Relaxed surfaces of Nb2O2F3 (C2/c)

Miller indices refer to the conventional cell with roughly a = 13.0 Å, b = 5.2 Å, c = 5.7 Å, beta = 110.2°. A slab's termination, or an adsorbate's site, needn't be the most stable one. Unless it was free, the lattice is the bulk crystal's, which may come from another functional.

A (100) slab with OH added as an adsorbate (F48HNb32O33, net moment 1.2 μB), relaxed in RPBE with the first 60 atoms held:
114
Lattice="-11.6304 0 0 -5.8152 -10.5497 0 0 0 27.2585" pbc="T T F"
F -13.109 -4.764 6.297
F -7.294 -4.764 6.297
F -10.202 -0.511 6.297
F -4.387 -0.511 6.297
F -14.98 -7.982 7.364
F -9.165 -7.982 7.364
F -12.072 -7.842 7.364
F -6.257 -7.842 7.364
F -9.319 -2.912 7.408
F -3.504 -2.912 7.408
F -12.226 -2.363 7.408
F -6.411 -2.363 7.408
Nb -13.39 -4.011 8.059
Nb -7.574 -4.011 8.059
Nb -10.482 -1.264 8.059
Nb -4.667 -1.264 8.059
Nb -13.376 -9.218 8.251
Nb -7.561 -9.218 8.251
Nb -10.469 -6.606 8.251
Nb -4.653 -6.606 8.251
O -11.704 -5.105 8.619
O -5.888 -5.105 8.619
O -8.796 -0.17 8.619
O -2.981 -0.17 8.619
O -11.728 -10.355 8.688
O -5.913 -10.355 8.688
O -14.635 -5.469 8.688
O -8.82 -5.469 8.688
O -7.876 -2.825 9.841
O -2.061 -2.825 9.841
O -10.784 -2.45 9.841
O -4.968 -2.45 9.841
O -13.708 -8.093 9.895
O -7.893 -8.093 9.895
O -10.8 -7.732 9.895
O -4.985 -7.732 9.895
Nb -12.004 -3.902 10.316
Nb -6.188 -3.902 10.316
Nb -9.096 -1.373 10.316
Nb -3.281 -1.373 10.316
Nb -12.02 -9.239 10.415
Nb -6.204 -9.239 10.415
Nb -14.927 -6.585 10.415
Nb -9.112 -6.585 10.415
F -16.1 -10.318 11.04
F -10.285 -10.318 11.04
F -13.193 -5.506 11.04
F -7.378 -5.506 11.04
F -10.316 -5.014 11.078
F -4.5 -5.014 11.078
F -7.408 -0.261 11.078
F -1.593 -0.261 11.078
F -12.35 -3.264 12.349
F -6.535 -3.264 12.349
F -9.442 -2.011 12.349
F -3.627 -2.011 12.349
F -12.31 -8.539 12.408
F -6.495 -8.539 12.408
F -15.218 -7.285 12.408
F -9.403 -7.285 12.408
F -14.335 -10.265 13.654
F -8.534 -10.316 13.705
F -11.422 -5.533 13.674
F -5.607 -5.473 13.722
F -14.348 -5.061 13.701
F -8.524 -5.044 13.723
F -11.468 -0.225 13.708
F -5.637 -0.225 13.727
Nb -12.627 -3.962 14.339
Nb -9.729 -1.286 14.323
Nb -12.642 -9.16 14.427
Nb -6.847 -9.188 14.437
Nb -9.732 -6.633 14.44
Nb -3.929 -6.64 14.438
Nb -6.814 -3.918 14.375
Nb -3.94 -1.359 14.373
O -5.148 -2.82 14.833
O -8.039 -2.465 14.831
O -10.953 -8.09 14.915
O -5.161 -8.08 14.893
O -13.865 -7.711 14.905
O -8.055 -7.721 14.926
O -10.945 -2.814 14.852
O -2.228 -2.473 14.881
O -10.029 -0.174 16.048
O -7.136 -10.384 16.134
O -12.963 -10.329 16.117
O -4.191 -5.417 16.092
O -12.908 -5.087 16.07
O -7.074 -5.086 16.052
O -4.202 -0.214 16.086
O -10.029 -5.441 16.152
Nb -11.261 -3.931 16.498
Nb -8.375 -1.303 16.468
Nb -2.548 -1.349 16.53
Nb -11.256 -9.292 16.686
Nb -5.454 -9.278 16.689
Nb -8.355 -6.55 16.69
Nb -14.136 -6.541 16.695
Nb -5.435 -4.032 16.745
F -6.713 -2.396 17.2
F -15.334 -8.175 17.329
F -6.627 -7.655 17.344
F -12.413 -7.635 17.335
F -9.521 -8.17 17.365
F -9.65 -2.699 17.368
F -12.548 -2.567 17.401
F -3.794 -2.734 17.464
F -5.722 -10.05 18.443
F -11.555 -10.019 18.453
F -14.377 -5.84 18.466
F -8.538 -5.713 18.454
O -5.783 -4.585 18.531
H -6.64 -4.938 18.847

A (100) slab with OH added as an adsorbate (F48HNb32O33, net moment 1 μB), relaxed in RPBE with the first 60 atoms held:
114
Lattice="-11.6304 0 0 -5.8152 -10.5497 0 0 0 27.2585" pbc="T T F"
F -13.109 -4.764 6.297
F -7.294 -4.764 6.297
F -10.202 -0.511 6.297
F -4.387 -0.511 6.297
F -14.98 -7.982 7.364
F -9.165 -7.982 7.364
F -12.072 -7.842 7.364
F -6.257 -7.842 7.364
F -9.319 -2.912 7.408
F -3.504 -2.912 7.408
F -12.226 -2.363 7.408
F -6.411 -2.363 7.408
Nb -13.39 -4.011 8.059
Nb -7.574 -4.011 8.059
Nb -10.482 -1.264 8.059
Nb -4.667 -1.264 8.059
Nb -13.376 -9.218 8.251
Nb -7.561 -9.218 8.251
Nb -10.469 -6.606 8.251
Nb -4.653 -6.606 8.251
O -11.704 -5.105 8.619
O -5.888 -5.105 8.619
O -8.796 -0.17 8.619
O -2.981 -0.17 8.619
O -11.728 -10.355 8.688
O -5.913 -10.355 8.688
O -14.635 -5.469 8.688
O -8.82 -5.469 8.688
O -7.876 -2.825 9.841
O -2.061 -2.825 9.841
O -10.784 -2.45 9.841
O -4.968 -2.45 9.841
O -13.708 -8.093 9.895
O -7.893 -8.093 9.895
O -10.8 -7.732 9.895
O -4.985 -7.732 9.895
Nb -12.004 -3.902 10.316
Nb -6.188 -3.902 10.316
Nb -9.096 -1.373 10.316
Nb -3.281 -1.373 10.316
Nb -12.02 -9.239 10.415
Nb -6.204 -9.239 10.415
Nb -14.927 -6.585 10.415
Nb -9.112 -6.585 10.415
F -16.1 -10.318 11.04
F -10.285 -10.318 11.04
F -13.193 -5.506 11.04
F -7.378 -5.506 11.04
F -10.316 -5.014 11.078
F -4.5 -5.014 11.078
F -7.408 -0.261 11.078
F -1.593 -0.261 11.078
F -12.35 -3.264 12.349
F -6.535 -3.264 12.349
F -9.442 -2.011 12.349
F -3.627 -2.011 12.349
F -12.31 -8.539 12.408
F -6.495 -8.539 12.408
F -15.218 -7.285 12.408
F -9.403 -7.285 12.408
F -14.348 -10.316 13.699
F -8.523 -10.272 13.672
F -11.423 -5.519 13.705
F -5.61 -5.543 13.676
F -14.365 -5.06 13.731
F -8.531 -5.094 13.706
F -11.465 -0.233 13.72
F -5.651 -0.229 13.695
Nb -6.812 -3.973 14.344
Nb -3.917 -1.299 14.328
Nb -12.672 -9.191 14.431
Nb -6.825 -9.168 14.43
Nb -9.761 -6.662 14.439
Nb -3.921 -6.646 14.441
Nb -12.629 -3.947 14.384
Nb -9.759 -1.368 14.357
O -10.953 -2.839 14.846
O -5.136 -2.809 14.847
O -10.991 -8.073 14.852
O -5.149 -8.086 14.896
O -13.879 -7.732 14.923
O -8.043 -7.684 14.926
O -8.048 -2.482 14.875
O -2.232 -2.448 14.862
O -4.223 -0.173 16.032
O -12.953 -10.385 16.125
O -7.184 -10.301 16.125
O -9.93 -5.419 16.082
O -4.21 -5.438 16.127
O -12.938 -5.116 16.076
O -7.083 -5.106 16.103
O -10.029 -0.225 16.062
Nb -5.446 -3.921 16.496
Nb -8.372 -1.345 16.514
Nb -2.549 -1.295 16.498
Nb -11.27 -9.279 16.69
Nb -5.449 -9.296 16.678
Nb -14.164 -6.533 16.723
Nb -8.309 -6.522 16.71
Nb -11.296 -3.978 16.668
F -15.334 -8.24 17.316
F -9.518 -8.182 17.309
O -12.488 -2.342 17.31
F -12.439 -7.667 17.356
F -6.583 -7.664 17.37
F -9.617 -2.733 17.435
F -3.86 -2.67 17.376
F -6.757 -2.567 17.396
H -12.162 -1.942 18.138
F -5.717 -10.183 18.407
F -11.53 -10.087 18.423
F -11.562 -4.696 18.429
F -8.562 -5.961 18.518
F -14.585 -5.916 18.489

A (100) slab with H2O added as an adsorbate (F48H2Nb32O33, net moment 0.3 μB), relaxed in RPBE with the first 60 atoms held:
115
Lattice="-11.6304 0 0 -5.8152 -10.5497 0 0 0 27.2585" pbc="T T F"
F -13.109 -4.764 6.297
F -7.294 -4.764 6.297
F -10.202 -0.511 6.297
F -4.387 -0.511 6.297
F -14.98 -7.982 7.364
F -9.165 -7.982 7.364
F -12.072 -7.842 7.364
F -6.257 -7.842 7.364
F -9.319 -2.912 7.408
F -3.504 -2.912 7.408
F -12.226 -2.363 7.408
F -6.411 -2.363 7.408
Nb -13.39 -4.011 8.059
Nb -7.574 -4.011 8.059
Nb -10.482 -1.264 8.059
Nb -4.667 -1.264 8.059
Nb -13.376 -9.218 8.251
Nb -7.561 -9.218 8.251
Nb -10.469 -6.606 8.251
Nb -4.653 -6.606 8.251
O -11.704 -5.105 8.619
O -5.888 -5.105 8.619
O -8.796 -0.17 8.619
O -2.981 -0.17 8.619
O -11.728 -10.355 8.688
O -5.913 -10.355 8.688
O -14.635 -5.469 8.688
O -8.82 -5.469 8.688
O -7.876 -2.825 9.841
O -2.061 -2.825 9.841
O -10.784 -2.45 9.841
O -4.968 -2.45 9.841
O -13.708 -8.093 9.895
O -7.893 -8.093 9.895
O -10.8 -7.732 9.895
O -4.985 -7.732 9.895
Nb -12.004 -3.902 10.316
Nb -6.188 -3.902 10.316
Nb -9.096 -1.373 10.316
Nb -3.281 -1.373 10.316
Nb -12.02 -9.239 10.415
Nb -6.204 -9.239 10.415
Nb -14.927 -6.585 10.415
Nb -9.112 -6.585 10.415
F -16.1 -10.318 11.04
F -10.285 -10.318 11.04
F -13.193 -5.506 11.04
F -7.378 -5.506 11.04
F -10.316 -5.014 11.078
F -4.5 -5.014 11.078
F -7.408 -0.261 11.078
F -1.593 -0.261 11.078
F -12.35 -3.264 12.349
F -6.535 -3.264 12.349
F -9.442 -2.011 12.349
F -3.627 -2.011 12.349
F -12.31 -8.539 12.408
F -6.495 -8.539 12.408
F -15.218 -7.285 12.408
F -9.403 -7.285 12.408
F -14.354 -10.295 13.689
F -8.531 -10.282 13.678
F -11.432 -5.524 13.687
F -5.628 -5.539 13.683
F -8.541 -5.053 13.704
F -14.376 -5.033 13.727
F -11.468 -0.231 13.72
F -5.656 -0.237 13.708
Nb -6.827 -3.963 14.344
Nb -3.918 -1.31 14.331
Nb -12.66 -9.185 14.433
Nb -6.834 -9.17 14.44
Nb -9.748 -6.646 14.435
Nb -3.929 -6.633 14.444
Nb -12.626 -3.951 14.363
Nb -9.75 -1.328 14.351
O -10.972 -8.1 14.912
O -5.148 -8.094 14.924
O -13.876 -7.716 14.93
O -8.054 -7.72 14.924
O -10.956 -2.818 14.87
O -5.134 -2.822 14.86
O -8.05 -2.46 14.868
O -2.229 -2.449 14.855
O -12.963 -10.385 16.13
O -7.147 -10.36 16.139
O -10.041 -5.424 16.086
O -12.939 -5.081 16.052
O -7.124 -5.073 16.089
O -10.027 -0.195 16.079
O -4.218 -0.198 16.057
O -4.231 -5.456 16.181
Nb -5.464 -3.944 16.504
Nb -8.38 -1.334 16.512
Nb -2.558 -1.317 16.495
Nb -11.281 -3.963 16.581
Nb -11.271 -9.298 16.679
Nb -5.457 -9.276 16.7
Nb -14.161 -6.555 16.681
Nb -8.379 -6.536 16.679
F -9.538 -8.199 17.333
F -12.435 -7.656 17.345
F -12.582 -2.484 17.337
F -15.355 -8.15 17.384
F -6.636 -7.633 17.354
F -9.659 -2.715 17.418
F -3.855 -2.702 17.386
F -6.759 -2.568 17.4
F -11.556 -10.036 18.453
F -5.738 -10.021 18.468
F -8.813 -5.84 18.479
F -14.21 -5.735 18.49
O -11.503 -4.824 18.65
H -12.33 -5.299 18.884
H -10.723 -5.345 18.94
